Relaxed structures from a DFT study of an adatom of W on free-standing monolayer 2H-WSe2

They can include metastable forms and reference structures, such as a clean host or a free molecule. Learned potentials proposed many of the starting structures, and made any amorphous part.

A slab (Se72W37, charge -1, net moment 1 μB), relaxed in HSE06:
109
Lattice="19.7233 0 0 -9.8616 17.0809 0 0 0 19" pbc="T T F"
Se 4.679 15.986 7.419
Se 9.832 1.898 7.727
Se 13.175 1.953 7.734
Se 8.17 4.727 7.726
Se 11.48 4.741 7.69
Se -3.261 7.608 7.735
Se 6.535 7.559 7.727
Se 9.836 7.577 7.679
Se 13.158 7.615 7.664
Se -1.618 10.446 7.732
Se 1.646 10.424 7.745
Se 4.916 10.412 7.727
Se 8.202 10.418 7.69
Se 11.53 10.434 7.664
Se -4.899 10.457 7.694
Se 3.286 13.247 7.722
Se -6.547 13.299 7.735
Se -3.268 13.303 7.732
Se 0.009 13.29 7.726
Se 6.635 13.28 7.734
Se -1.655 16.141 7.745
Se 1.61 16.149 7.722
Se 6.52 1.896 7.781
Se 16.453 2.057 7.803
Se 4.869 4.709 7.802
Se -1.633 4.754 7.843
Se 14.806 4.789 7.764
Se 3.258 7.545 7.781
Se 0.01 7.575 7.793
Se 9.906 13.274 7.764
Se -8.205 16.136 7.842
Se -4.94 16.149 7.793
Se 8.365 16.066 7.802
Se 3.19 1.892 7.88
Se 1.59 4.663 7.88
Se -0.15 1.811 8.1
W 6.379 16.967 8.965
W 13.182 0.008 9.32
W 13.105 5.749 9.343
W 11.501 8.538 9.322
W 9.888 11.321 9.343
W 4.954 14.259 9.32
W 9.851 0.011 9.397
W 8.199 2.846 9.404
W 11.483 2.855 9.37
W 6.551 5.68 9.41
W 9.839 5.69 9.354
W 4.921 8.524 9.405
W 8.204 8.522 9.354
W -4.933 8.568 9.355
W -1.641 8.573 9.415
W 1.647 8.555 9.435
W -6.552 11.371 9.355
W -3.268 11.398 9.38
W 0.015 11.402 9.399
W 3.292 11.372 9.398
W 6.571 11.363 9.371
W -4.901 14.219 9.415
W -1.623 14.239 9.399
W 1.655 14.24 9.374
W -3.272 17.076 9.434
W 4.901 2.829 9.481
W 14.765 2.94 9.47
W -0.012 5.727 9.508
W 3.257 5.676 9.481
W -3.286 5.772 9.452
W -8.149 14.195 9.452
W 8.285 14.164 9.47
W -6.552 17.054 9.508
W 1.586 2.813 9.593
W 17.948 3.054 9.697
W 9.975 16.863 9.696
W 17.346 0.525 10.891
Se 13.115 1.893 11.032
Se 8.221 4.752 11.05
Se 11.483 4.763 11.014
Se 6.582 7.59 11.05
Se 9.862 7.591 11
Se 13.122 7.632 11.004
Se -4.922 10.443 11.026
Se 8.223 10.409 11.015
Se 11.527 10.395 11.004
Se 3.331 13.315 11.015
Se 6.553 13.258 11.032
Se 1.691 16.154 11.015
Se 5.083 16.22 10.965
Se 6.591 1.892 11.099
Se 9.861 1.91 11.053
Se 4.935 4.747 11.116
Se 14.687 4.904 11.054
Se 3.29 7.608 11.1
Se -3.32 7.683 11.072
Se 0.001 7.668 11.112
Se 4.941 10.432 11.054
Se -1.635 10.474 11.062
Se 1.654 10.469 11.077
Se 9.947 13.114 11.054
Se -6.511 13.211 11.072
Se -3.252 13.274 11.062
Se 0.032 13.303 11.056
Se -4.864 16.094 11.111
Se -1.612 16.125 11.077
Se 3.295 1.871 11.189
Se 1.625 4.764 11.189
Se -1.664 4.979 11.243
Se -8.025 15.997 11.242
Se -0.097 1.841 11.298
Se 16.239 2.544 11.581
Se 8.68 15.637 11.581

A slab (Se72W37, charge -2), relaxed in HSE06:
109
Lattice="19.7233 0 0 -9.8616 17.0809 0 0 0 19" pbc="T T F"
Se -7.909 15.954 7.382
Se 6.594 1.899 7.741
Se 4.939 4.737 7.725
Se 3.278 7.606 7.706
Se 6.591 7.582 7.714
Se -1.65 10.434 7.747
Se 1.625 10.449 7.724
Se 4.914 10.439 7.706
Se 8.228 10.435 7.725
Se 11.514 10.421 7.741
Se -6.531 13.22 7.71
Se -3.263 13.271 7.725
Se 0.001 13.292 7.747
Se -4.852 16.126 7.71
Se 3.237 1.942 7.766
Se 9.904 1.899 7.794
Se 8.25 4.733 7.75
Se 11.552 4.718 7.819
Se 1.618 4.768 7.807
Se -3.293 7.575 7.81
Se -0.018 7.599 7.769
Se 9.887 7.569 7.75
Se 13.169 7.554 7.794
Se -4.918 10.413 7.75
Se 3.272 13.298 7.769
Se 6.542 13.295 7.807
Se 9.798 13.307 7.766
Se -1.615 16.134 7.75
Se 1.655 16.145 7.811
Se 13.222 1.894 7.895
Se -0.052 2.03 7.89
Se 14.832 4.683 7.895
Se -1.66 4.766 7.855
Se 4.904 16.135 7.855
Se 8.079 16.111 7.892
Se 16.541 1.837 8.114
W -9.557 16.907 9.009
W -8.167 14.246 9.313
W -6.558 17.03 9.313
W 6.603 0 9.401
W 4.943 2.843 9.392
W 8.226 2.845 9.42
W 3.318 5.739 9.386
W 6.586 5.69 9.385
W 9.873 5.687 9.43
W 4.933 8.539 9.363
W 8.226 8.532 9.385
W 11.511 8.534 9.42
W -4.934 8.556 9.446
W -1.643 8.571 9.437
W 1.648 8.564 9.391
W 6.551 11.338 9.386
W -6.56 11.363 9.401
W -3.285 11.391 9.407
W -0.009 11.392 9.402
W 3.269 11.371 9.391
W 9.871 11.379 9.392
W -4.906 14.22 9.368
W -1.646 14.23 9.407
W 1.618 14.218 9.437
W -0.015 17.075 9.446
W 11.517 2.835 9.495
W 1.64 2.927 9.516
W -3.279 5.736 9.529
W 13.165 5.69 9.495
W -0.012 5.766 9.489
W 4.862 14.208 9.489
W 8.147 14.197 9.517
W 3.254 17.052 9.529
W 14.814 2.835 9.61
W -1.575 3.09 9.722
W 6.398 16.899 9.722
W 18.745 0.564 10.734
Se 3.313 1.848 11.038
Se 4.945 4.746 11.044
Se 3.31 7.625 11.042
Se 6.574 7.592 11.033
Se 4.913 10.401 11.042
Se 8.224 10.425 11.044
Se -6.574 13.296 11.02
Se 9.918 13.287 11.039
Se -4.939 16.126 11.02
Se -8.25 16.151 10.978
Se 6.57 1.896 11.065
Se 9.834 1.891 11.113
Se 8.209 4.749 11.07
Se 11.491 4.753 11.13
Se 1.728 4.886 11.097
Se 9.853 7.597 11.07
Se 13.14 7.619 11.113
Se -3.294 7.674 11.13
Se 0.029 7.681 11.102
Se 1.637 10.442 11.058
Se 11.504 10.443 11.065
Se -4.929 10.465 11.085
Se -1.646 10.471 11.081
Se 6.495 13.141 11.098
Se 3.224 13.215 11.102
Se -3.298 13.291 11.061
Se -0.029 13.271 11.081
Se -1.666 16.117 11.085
Se 1.569 16.096 11.13
Se 13.115 1.879 11.206
Se 14.791 4.784 11.206
Se 16.466 1.881 11.309
Se -1.641 4.996 11.286
Se 4.714 16.004 11.286
Se 0.147 2.51 11.617
Se 7.761 15.698 11.618

A slab (Se72W37, charge -2, net moment 4 μB), relaxed in HSE06:
109
Lattice="19.7233 0 0 -9.8616 17.0809 0 0 0 19" pbc="T T F"
Se 3.279 1.893 7.145
Se 6.564 1.894 7.123
Se 9.863 1.893 7.111
Se 13.163 1.894 7.127
Se -1.637 4.718 7.14
Se 1.638 4.721 7.136
Se 4.926 4.73 7.116
Se 8.217 4.737 7.102
Se 11.51 4.737 7.105
Se 14.8 4.729 7.122
Se -3.284 7.587 7.103
Se 0 7.582 7.108
Se 3.284 7.589 7.099
Se 6.573 7.586 7.095
Se 9.863 7.585 7.093
Se 13.153 7.586 7.098
Se -4.929 10.443 7.096
Se -1.644 10.442 7.101
Se 1.643 10.442 7.1
Se 4.929 10.442 7.093
Se 8.222 10.439 7.099
Se 11.503 10.439 7.101
Se -6.593 13.307 7.13
Se -3.3 13.297 7.112
Se 0 13.291 7.107
Se 3.298 13.297 7.111
Se 6.592 13.305 7.128
Se 9.862 13.269 7.088
Se -1.65 16.133 7.114
Se 1.651 16.133 7.116
Se 16.451 1.89 7.158
Se -4.968 16.149 7.152
Se 4.967 16.148 7.153
Se -8.278 16.166 7.231
Se 8.276 16.164 7.233
Se 0.001 1.839 7.252
W 3.276 0.042 8.83
W 6.579 -0.001 8.783
W 16.443 0.03 8.839
W 4.93 2.844 8.794
W 8.221 2.846 8.771
W 11.504 2.845 8.773
W 14.796 2.843 8.799
W 1.685 2.853 8.826
W 18.049 2.856 8.837
W -3.288 5.703 8.776
W 0.001 5.699 8.791
W 3.29 5.704 8.771
W 6.577 5.694 8.762
W 9.863 5.691 8.759
W 13.148 5.693 8.766
W -4.93 8.543 8.757
W -1.642 8.545 8.763
W 1.643 8.545 8.761
W 4.931 8.543 8.754
W 8.22 8.533 8.753
W 11.505 8.533 8.755
W -3.287 11.39 8.763
W 0 11.39 8.762
W 3.287 11.389 8.761
W 6.572 11.376 8.757
W 9.862 11.388 8.77
W 13.151 11.378 8.76
W -4.933 14.237 8.79
W -1.645 14.232 8.772
W 1.645 14.231 8.772
W 4.932 14.236 8.79
W 8.284 14.187 8.785
W 11.436 14.191 8.786
W 0 17.078 8.773
W 3.283 17.079 8.786
W 9.861 17.075 8.978
Se 6.585 1.9 10.442
Se 9.861 1.897 10.433
Se 13.138 1.899 10.446
Se 8.221 4.748 10.424
Se 11.503 4.748 10.425
Se 4.938 4.757 10.434
Se 14.787 4.757 10.439
Se -3.29 7.606 10.426
Se 0.002 7.609 10.432
Se 3.292 7.605 10.422
Se 6.575 7.594 10.416
Se 9.862 7.59 10.416
Se 13.149 7.595 10.419
Se -4.931 10.438 10.422
Se -1.643 10.442 10.423
Se 1.644 10.441 10.421
Se 4.931 10.436 10.419
Se 8.216 10.427 10.418
Se 11.507 10.427 10.419
Se -6.59 13.266 10.426
Se -3.286 13.279 10.436
Se 0 13.281 10.429
Se 3.285 13.276 10.435
Se 6.588 13.262 10.425
Se -1.639 16.126 10.438
Se 1.637 16.125 10.438
Se 3.308 1.916 10.509
Se 16.419 1.912 10.511
Se -1.656 4.786 10.46
Se 1.661 4.782 10.454
Se 9.861 13.248 10.499
Se -4.92 16.133 10.454
Se 4.913 16.127 10.46
Se 0.006 2.118 10.664
Se -8.12 16.04 10.684
Se 8.113 16.03 10.668
W -0.009 0.041 11.912

A slab (Se72W37, charge -1, net moment 1 μB), relaxed in HSE06:
109
Lattice="19.7233 0 0 -9.8616 17.0809 0 0 0 19" pbc="T T F"
Se -7.967 15.987 7.419
Se 6.604 1.898 7.727
Se 3.261 1.953 7.734
Se 4.956 4.741 7.691
Se 8.266 4.727 7.728
Se -0.027 7.609 7.736
Se 3.278 7.616 7.665
Se 6.6 7.577 7.679
Se 9.901 7.559 7.728
Se -4.934 10.424 7.746
Se -1.669 10.447 7.733
Se 4.905 10.434 7.665
Se 8.234 10.418 7.691
Se 11.52 10.412 7.727
Se 1.611 10.457 7.695
Se -6.573 13.248 7.723
Se -3.297 13.291 7.727
Se -0.02 13.303 7.733
Se 3.258 13.3 7.736
Se 9.8 13.28 7.734
Se -4.898 16.15 7.723
Se -1.633 16.142 7.746
Se 9.916 1.896 7.782
Se -0.018 2.059 7.802
Se 11.567 4.709 7.803
Se -1.655 4.755 7.843
Se 1.63 4.79 7.764
Se 13.177 7.545 7.782
Se -3.298 7.575 7.795
Se 6.528 13.274 7.765
Se 1.652 16.149 7.795
Se 4.916 16.137 7.843
Se 8.07 16.067 7.802
Se 13.245 1.893 7.882
Se 14.845 4.664 7.882
Se 16.585 1.812 8.101
W -9.668 16.969 8.964
W 3.253 0.008 9.32
W 3.331 5.75 9.344
W 4.935 8.538 9.323
W 6.547 11.322 9.344
W 11.481 14.26 9.32
W 6.585 0.012 9.398
W 8.236 2.846 9.405
W 4.953 2.856 9.371
W 6.597 5.691 9.355
W 9.884 5.68 9.411
W 8.232 8.522 9.355
W 11.515 8.525 9.405
W -4.935 8.556 9.436
W -1.646 8.574 9.416
W 1.646 8.568 9.356
W -3.303 11.403 9.401
W -0.02 11.399 9.382
W 3.264 11.372 9.356
W 9.865 11.364 9.371
W 13.144 11.372 9.398
W -4.943 14.241 9.375
W -1.665 14.24 9.401
W 1.613 14.22 9.416
W -0.016 17.077 9.436
W 11.535 2.829 9.483
W 1.67 2.941 9.47
W -3.275 5.727 9.51
W 13.179 5.676 9.483
W -0.002 5.773 9.453
W 4.861 14.196 9.453
W 8.15 14.164 9.47
W 3.264 17.054 9.51
W 14.85 2.814 9.594
W -1.512 3.055 9.697
W 6.46 16.863 9.697
W 18.814 0.525 10.891
Se 3.32 1.894 11.032
Se 4.952 4.764 11.015
Se 3.314 7.632 11.004
Se 6.574 7.592 11
Se 1.635 10.443 11.027
Se 4.909 10.395 11.004
Se 8.212 10.41 11.015
Se -6.619 13.316 11.015
Se 9.882 13.259 11.032
Se -8.372 16.221 10.965
Se -4.98 16.155 11.015
Se 6.574 1.91 11.054
Se 9.845 1.893 11.101
Se 11.5 4.747 11.117
Se 8.215 4.753 11.051
Se 1.748 4.905 11.055
Se 9.853 7.59 11.051
Se 13.145 7.609 11.101
Se -3.288 7.669 11.113
Se 0.032 7.684 11.073
Se 11.494 10.433 11.054
Se -4.942 10.47 11.078
Se -1.652 10.475 11.063
Se 6.488 13.115 11.055
Se 3.223 13.211 11.073
Se -3.32 13.304 11.057
Se -0.036 13.275 11.063
Se -1.676 16.126 11.078
Se 1.576 16.094 11.113
Se 13.141 1.872 11.191
Se 14.811 4.765 11.19
Se -1.623 4.98 11.244
Se 4.737 15.997 11.244
Se 16.533 1.842 11.299
Se 0.197 2.545 11.581
Se 7.756 15.638 11.581

A slab (Se72W37, charge +2), relaxed in r2SCAN+rVV10:
109
Lattice="19.7951 0 0 -9.8975 17.143 0 0 0 19" pbc="T T F"
Se 9.868 7.602 7.547
Se 13.201 7.644 7.528
Se 11.571 10.468 7.529
Se 4.832 16.123 7.461
Se 6.554 1.903 7.649
Se 9.879 1.903 7.618
Se 13.215 1.948 7.621
Se 16.486 2.053 7.575
Se 8.201 4.742 7.597
Se 11.512 4.756 7.559
Se 14.838 4.797 7.616
Se -3.272 7.629 7.597
Se 3.276 7.582 7.649
Se 6.558 7.588 7.598
Se 8.225 10.449 7.56
Se -4.916 10.495 7.568
Se -1.616 10.488 7.613
Se 1.667 10.474 7.638
Se 4.939 10.461 7.618
Se 3.331 13.332 7.638
Se 6.645 13.327 7.623
Se 9.924 13.308 7.617
Se -6.576 13.352 7.597
Se -3.272 13.357 7.613
Se 0.033 13.352 7.63
Se 8.371 16.106 7.577
Se -1.643 16.206 7.637
Se 1.665 16.218 7.638
Se 3.221 1.908 7.712
Se -1.648 4.744 7.687
Se 1.613 4.692 7.711
Se 4.896 4.731 7.66
Se 0.011 7.597 7.655
Se -8.264 16.201 7.689
Se -4.962 16.211 7.656
Se -0.098 1.848 7.853
W 16.494 -0.001 8.916
W 9.872 5.712 9.232
W 13.141 5.768 9.211
W 8.233 8.55 9.233
W -4.952 8.586 9.227
W 11.54 8.567 9.196
W -6.587 11.418 9.228
W 9.917 11.353 9.212
W 6.603 0.003 9.314
W 9.909 0.016 9.3
W 13.254 0.055 9.268
W 4.917 2.843 9.345
W 8.23 2.859 9.287
W 11.533 2.88 9.265
W 14.846 2.922 9.326
W 3.272 5.694 9.345
W 6.575 5.701 9.285
W -3.312 5.753 9.297
W -1.647 8.589 9.287
W 1.655 8.573 9.314
W 4.942 8.554 9.288
W -3.28 11.439 9.262
W 0.022 11.443 9.294
W 3.319 11.431 9.301
W 6.612 11.404 9.266
W -8.221 14.254 9.298
W -4.932 14.28 9.287
W -1.626 14.297 9.294
W 1.686 14.307 9.296
W 5.024 14.307 9.269
W 8.305 14.252 9.328
W 1.599 2.827 9.42
W -0.01 5.707 9.353
W -6.609 17.138 9.353
W 17.999 2.919 9.462
W 9.876 16.986 9.463
Se 13.171 1.94 10.947
Se 8.247 4.772 10.936
Se 11.52 4.798 10.906
Se 14.736 4.913 10.911
Se 6.607 7.612 10.937
Se 9.898 7.619 10.884
Se -3.327 7.674 10.938
Se 13.17 7.658 10.883
Se 8.266 10.434 10.907
Se 11.568 10.432 10.883
Se -4.947 10.477 10.903
Se -1.644 10.497 10.948
Se 9.975 13.161 10.912
Se -6.565 13.282 10.939
Se -3.278 13.327 10.948
Se 6.616 13.293 10.948
Se 3.358 13.367 10.945
Se 1.708 16.224 10.945
Se 5.155 16.31 10.881
W 17.405 0.522 11.047
Se 3.291 1.884 11.043
Se 6.605 1.904 10.982
Se 9.897 1.928 10.951
Se 1.628 4.764 11.043
Se 4.95 4.762 10.991
Se -1.681 4.871 11.04
Se 3.302 7.625 10.982
Se -0.009 7.653 10.98
Se 1.664 10.494 10.97
Se 4.968 10.463 10.951
Se 0.031 13.351 10.96
Se -8.169 16.109 11.04
Se -4.923 16.166 10.981
Se -1.627 16.194 10.969
Se -0.115 1.839 11.172
Se 16.234 2.526 11.533
Se 8.655 15.649 11.539

A slab (Se72W37, charge +2), relaxed in rev-vdW-DF2:
109
Lattice="19.8263 0 0 -9.9132 17.1701 0 0 0 19" pbc="T T F"
Se 4.837 16.147 7.44
Se 16.515 2.055 7.547
Se 11.531 4.761 7.535
Se 9.883 7.614 7.524
Se 13.222 7.655 7.505
Se -4.925 10.511 7.547
Se 8.237 10.467 7.535
Se 11.588 10.485 7.505
Se 8.385 16.137 7.548
Se 6.564 1.906 7.628
Se 9.896 1.906 7.597
Se 13.239 1.95 7.602
Se 4.904 4.739 7.638
Se 8.214 4.749 7.574
Se 14.863 4.801 7.597
Se -3.277 7.638 7.576
Se 0.01 7.608 7.636
Se 3.281 7.594 7.628
Se 6.567 7.6 7.575
Se -1.62 10.503 7.591
Se 1.668 10.489 7.617
Se 4.946 10.479 7.597
Se 9.937 13.332 7.598
Se -6.59 13.375 7.576
Se -3.28 13.378 7.591
Se 0.031 13.372 7.609
Se 3.334 13.353 7.616
Se 6.656 13.353 7.603
Se -4.972 16.237 7.636
Se -1.647 16.232 7.617
Se 1.666 16.243 7.616
Se 3.225 1.91 7.691
Se -1.649 4.746 7.669
Se 1.615 4.699 7.691
Se -8.28 16.23 7.67
Se -0.102 1.849 7.841
W 16.518 -0.001 8.912
W 9.887 5.72 9.225
W 13.16 5.776 9.204
W -4.962 8.598 9.221
W 8.246 8.564 9.225
W 11.557 8.58 9.188
W -6.6 11.436 9.221
W 9.93 11.37 9.204
W 6.612 0.004 9.309
W 9.924 0.016 9.296
W 13.274 0.051 9.263
W 4.926 2.848 9.34
W 8.243 2.864 9.281
W 11.553 2.885 9.26
W 14.878 2.921 9.322
W -0.009 5.715 9.35
W 3.277 5.703 9.34
W 6.586 5.71 9.278
W -3.317 5.759 9.294
W -1.651 8.6 9.282
W 1.657 8.586 9.309
W 4.95 8.568 9.281
W 3.324 11.449 9.296
W 6.623 11.424 9.26
W -3.287 11.456 9.256
W 0.02 11.46 9.289
W -8.237 14.28 9.294
W -4.943 14.302 9.282
W -1.631 14.319 9.289
W 1.687 14.329 9.291
W 5.029 14.332 9.264
W 8.317 14.285 9.323
W -6.621 17.166 9.35
W 1.603 2.833 9.417
W 18.02 2.921 9.465
W 9.887 17.008 9.466
Se 8.26 4.781 10.946
Se 11.538 4.806 10.917
Se 14.757 4.92 10.92
Se 6.618 7.625 10.946
Se 9.913 7.631 10.892
Se -3.334 7.684 10.95
Se 13.188 7.669 10.893
Se 11.584 10.448 10.893
Se -4.957 10.493 10.913
Se 8.279 10.451 10.917
Se 9.988 13.181 10.92
Se -6.578 13.302 10.95
Se 5.157 16.332 10.895
Se 6.616 1.908 10.993
Se 9.913 1.932 10.961
Se 13.194 1.941 10.959
Se 4.96 4.771 11.002
Se 3.309 7.637 10.993
Se -0.009 7.666 10.992
Se -1.649 10.513 10.959
Se 1.666 10.51 10.981
Se 4.977 10.481 10.962
Se -3.285 13.347 10.959
Se 6.625 13.318 10.959
Se 0.029 13.372 10.971
Se 3.361 13.387 10.957
Se -4.931 16.191 10.993
Se -1.63 16.22 10.981
Se 1.709 16.249 10.957
W 17.438 0.527 11.055
Se 3.298 1.888 11.056
Se 1.632 4.774 11.056
Se -1.683 4.88 11.057
Se -8.181 16.134 11.057
Se -0.109 1.846 11.184
Se 16.256 2.537 11.557
Se 8.673 15.669 11.56

A slab (Se162W82, charge +2), relaxed in r2SCAN+rVV10:
244
Lattice="29.6926 0 0 -14.8463 25.7145 0 0 0 19" pbc="T T F"
Se 21.418 4.769 7.548
Se 16.467 7.61 7.532
Se 19.772 7.625 7.518
Se 23.085 7.661 7.521
Se -4.935 10.495 7.537
Se 14.82 10.461 7.526
Se 18.128 10.474 7.505
Se 21.439 10.496 7.503
Se -6.583 13.347 7.514
Se -3.276 13.344 7.549
Se 13.174 13.313 7.532
Se 16.485 13.319 7.504
Se 19.798 13.335 7.497
Se -8.228 16.197 7.514
Se -4.924 16.205 7.539
Se 14.839 16.167 7.518
Se 18.16 16.176 7.503
Se 13.19 19.021 7.548
Se 16.528 19.018 7.521
Se -9.875 19.05 7.536
Se -6.577 19.062 7.549
Se 9.784 24.696 7.461
Se 9.869 1.907 7.619
Se 13.182 1.903 7.596
Se 16.491 1.901 7.59
Se 19.797 1.907 7.597
Se 23.119 1.955 7.623
Se 26.384 2.057 7.583
Se 8.209 4.749 7.633
Se 11.516 4.751 7.594
Se 14.82 4.751 7.568
Se 18.121 4.756 7.554
Se 24.73 4.805 7.622
Se -3.287 7.627 7.592
Se 6.568 7.592 7.633
Se 9.864 7.6 7.595
Se 13.165 7.603 7.56
Se -1.631 10.474 7.584
Se 1.656 10.456 7.616
Se 4.936 10.451 7.619
Se 8.223 10.454 7.594
Se 11.517 10.456 7.559
Se 0.02 13.334 7.584
Se 3.307 13.327 7.602
Se 6.589 13.322 7.596
Se 9.875 13.316 7.568
Se -1.623 16.203 7.569
Se 1.673 16.2 7.594
Se 4.961 16.197 7.604
Se 8.242 16.188 7.59
Se 11.53 16.173 7.554
Se 9.9 19.048 7.597
Se -3.275 19.065 7.569
Se 0.028 19.064 7.592
Se 3.328 19.065 7.611
Se 6.618 19.062 7.617
Se -11.534 21.911 7.592
Se -8.241 21.922 7.583
Se -4.938 21.922 7.584
Se -1.63 21.921 7.594
Se 1.679 21.921 7.611
Se 4.985 21.926 7.625
Se 8.285 21.91 7.633
Se 11.603 21.901 7.623
Se 14.876 21.872 7.622
Se 13.324 24.679 7.583
Se -6.613 24.778 7.616
Se -3.301 24.773 7.602
Se 0.012 24.77 7.604
Se 3.322 24.772 7.617
Se 6.621 24.792 7.633
Se 3.22 1.91 7.728
Se 6.55 1.91 7.661
Se -1.652 4.744 7.696
Se 1.614 4.691 7.728
Se 4.904 4.736 7.686
Se 0.003 7.588 7.654
Se 3.28 7.575 7.66
Se -13.214 24.769 7.695
Se -9.923 24.78 7.653
Se -0.099 1.847 7.871
W 26.39 -0.002 8.918
W 18.138 2.873 9.246
W 13.181 5.712 9.239
W 16.477 5.72 9.216
W 19.769 5.735 9.205
W 23.031 5.788 9.208
W -4.968 8.603 9.214
W 11.531 8.562 9.237
W 14.829 8.568 9.204
W 18.125 8.58 9.182
W 21.42 8.603 9.177
W -6.607 11.446 9.181
W -3.299 11.444 9.22
W 9.887 11.416 9.239
W 13.185 11.416 9.204
W 16.484 11.422 9.176
W 19.783 11.436 9.165
W -8.246 14.287 9.172
W -4.943 14.294 9.198
W -1.641 14.295 9.232
W 11.543 14.267 9.216
W 14.843 14.264 9.181
W 18.145 14.271 9.165
W -9.887 17.127 9.18
W -6.588 17.143 9.198
W 9.908 17.129 9.246
W 13.202 17.11 9.204
W 16.51 17.106 9.177
W -3.286 17.15 9.223
W 0.015 17.153 9.249
W 14.879 19.909 9.208
W -11.529 19.968 9.213
W -8.234 19.993 9.22
W -4.936 20.003 9.232
W -1.634 20.009 9.249
W 9.895 0 9.277
W 13.2 0.005 9.266
W 16.507 0.01 9.271
W 19.81 0.023 9.285
W 23.152 0.059 9.267
W 8.229 2.852 9.303
W 11.536 2.856 9.268
W 14.839 2.861 9.25
W 21.432 2.894 9.256
W 24.744 2.928 9.332
W 6.578 5.703 9.318
W 9.88 5.707 9.274
W -3.32 5.759 9.301
W -1.661 8.59 9.274
W 1.644 8.569 9.308
W 4.934 8.558 9.303
W 8.233 8.56 9.274
W 0.002 11.435 9.26
W 3.298 11.427 9.277
W 6.592 11.42 9.268
W 1.659 14.292 9.258
W 4.954 14.286 9.266
W 8.248 14.277 9.25
W 6.613 17.147 9.27
W 3.316 17.153 9.268
W 1.671 20.012 9.27
W 4.976 20.016 9.285
W 8.276 20.002 9.285
W 11.573 19.971 9.255
W -13.168 22.817 9.301
W -9.887 22.838 9.274
W 13.258 22.822 9.331
W -6.592 22.856 9.259
W -3.289 22.862 9.258
W 0.017 22.867 9.268
W 3.327 22.873 9.285
W 6.639 22.881 9.291
W 9.978 22.878 9.267
W -8.253 25.711 9.308
W 1.597 2.827 9.435
W 4.916 2.841 9.362
W -0.017 5.707 9.36
W 3.269 5.694 9.362
W -11.562 25.704 9.36
W 27.891 2.924 9.472
W 14.828 25.549 9.472
Se 18.137 10.487 10.84
Se 21.423 10.505 10.841
Se -6.608 13.344 10.849
Se 16.501 13.321 10.84
Se 19.792 13.332 10.833
Se -8.244 16.177 10.849
Se 18.159 16.158 10.84
Se 9.902 1.9 10.948
Se 13.198 1.912 10.927
Se 16.494 1.926 10.921
Se 19.784 1.943 10.929
Se 23.061 1.948 10.944
Se 11.548 4.765 10.926
Se 14.841 4.776 10.901
Se 18.129 4.794 10.888
Se 21.402 4.819 10.893
Se 24.621 4.927 10.911
Se 9.899 7.62 10.927
Se 13.196 7.625 10.893
Se 16.487 7.636 10.866
Se -3.345 7.692 10.929
Se 19.772 7.654 10.852
Se 23.044 7.693 10.87
Se -4.975 10.514 10.869
Se -1.669 10.511 10.917
Se 1.64 10.498 10.947
Se 4.947 10.483 10.948
Se 8.251 10.475 10.926
Se 11.551 10.473 10.893
Se 14.847 10.476 10.86
Se -0.005 13.35 10.914
Se 3.301 13.343 10.932
Se 6.605 13.332 10.927
Se 9.908 13.322 10.901
Se 13.207 13.318 10.866
Se -3.309 13.351 10.882
Se -4.949 16.191 10.871
Se -1.649 16.198 10.899
Se 1.655 16.199 10.923
Se 4.961 16.193 10.933
Se 8.265 16.178 10.921
Se 11.567 16.16 10.888
Se 14.865 16.153 10.852
Se -9.878 19.007 10.869
Se -6.589 19.03 10.881
Se -3.292 19.045 10.899
Se 6.621 19.05 10.946
Se 9.925 19.019 10.928
Se 13.225 18.982 10.892
Se 16.535 18.967 10.869
Se 0.009 19.053 10.921
Se 3.316 19.056 10.938
Se 14.928 21.716 10.911
Se -11.507 21.829 10.928
Se -8.228 21.87 10.917
Se -4.937 21.893 10.914
Se -1.64 21.906 10.923
Se 1.665 21.915 10.938
Se 8.308 21.932 10.937
Se 11.568 21.854 10.943
Se -6.584 24.743 10.947
Se -3.291 24.759 10.932
Se 0.008 24.771 10.933
Se 3.312 24.781 10.946
Se 6.651 24.801 10.937
Se 10.1 24.879 10.881
Se 6.604 1.888 10.99
Se 4.946 4.76 11.012
Se 8.251 4.759 10.964
Se -1.69 4.881 11.046
Se 3.288 7.632 10.99
Se 6.597 7.623 10.964
Se -0.024 7.663 10.975
Se 4.981 21.923 10.952
Se -13.113 24.667 11.046
Se -9.871 24.719 10.975
W 27.289 0.517 11.052
Se 3.288 1.877 11.055
Se 1.62 4.767 11.055
Se -0.123 1.834 11.18
Se 26.128 2.531 11.539
Se 13.606 24.22 11.539
